Relaxed point defects in GaLaTe2 (R-3m)

Each is one defect in a periodic cell, named by the atoms that it adds and removes. Nearby atoms may have rearranged, and its site needn't be the most stable one. Unless it was free, the lattice is the bulk crystal's, which may come from another functional.

One Ga vacancy (Ga15La16Te32), relaxed in r2SCAN+rVV10:
63
Lattice="9.0975 -5.2525 -7.5641 0 10.5049 -7.5641 18.1951 10.5049 -7.5641" pbc="T T T"
Te 22.742 13.13 -20.785
La 18.227 10.524 -18.885
La 22.782 10.523 -18.884
La 20.504 14.468 -18.884
Te 13.712 7.917 -16.983
Te 18.227 7.9 -17.005
Te 22.743 7.915 -16.983
Te 15.955 11.834 -17.005
Te 20.5 11.835 -17.005
Te 18.226 15.738 -16.983
Ga 13.671 5.271 -15.101
Ga 18.226 5.272 -15.098
Ga 22.785 5.271 -15.106
Ga 11.4 9.204 -15.101
Ga 13.679 13.148 -15.099
Ga 15.957 17.097 -15.105
Ga 15.969 9.22 -15.05
Ga 20.486 9.218 -15.046
Ga 18.226 13.133 -15.046
Te 13.711 2.626 -13.221
Te 18.227 2.643 -13.2
Te 11.454 6.613 -13.236
Te 15.995 6.597 -13.172
Te 20.458 6.598 -13.171
Te 9.13 10.561 -13.221
Te 13.711 10.554 -13.172
Te 15.943 14.419 -13.171
Te 11.403 14.463 -13.2
Te 18.228 10.524 -13.134
La 6.872 3.968 -11.425
La 11.388 3.968 -11.423
La 9.13 7.878 -11.423
La 9.13 0.019 -11.32
La 13.672 0.018 -11.321
La 15.949 3.963 -11.32
La 4.581 7.897 -11.32
La 13.679 7.898 -11.32
La 6.852 11.831 -11.321
La 11.407 11.831 -11.32
La 18.228 7.917 -11.216
La 15.97 11.827 -11.217
Te 6.845 1.376 -9.469
Te 11.414 1.375 -9.469
Te 4.614 5.24 -9.469
Te 13.646 5.242 -9.468
Te 9.129 5.271 -9.507
Te 6.898 9.198 -9.469
Te 11.362 9.197 -9.468
Te 9.129 -2.551 -9.404
Te 2.356 9.182 -9.404
Te 15.903 9.182 -9.403
Ga 9.131 2.663 -7.593
Ga 6.871 6.576 -7.593
Ga 11.395 6.579 -7.592
Ga 6.86 -1.302 -7.536
Ga 4.581 2.645 -7.54
Ga 2.302 6.592 -7.536
Te 6.807 -3.891 -5.672
Te 0.034 7.84 -5.672
Te 4.548 0.049 -5.607
Te 2.316 3.914 -5.607
Te 6.858 3.959 -5.636
La 2.29 1.322 -3.651
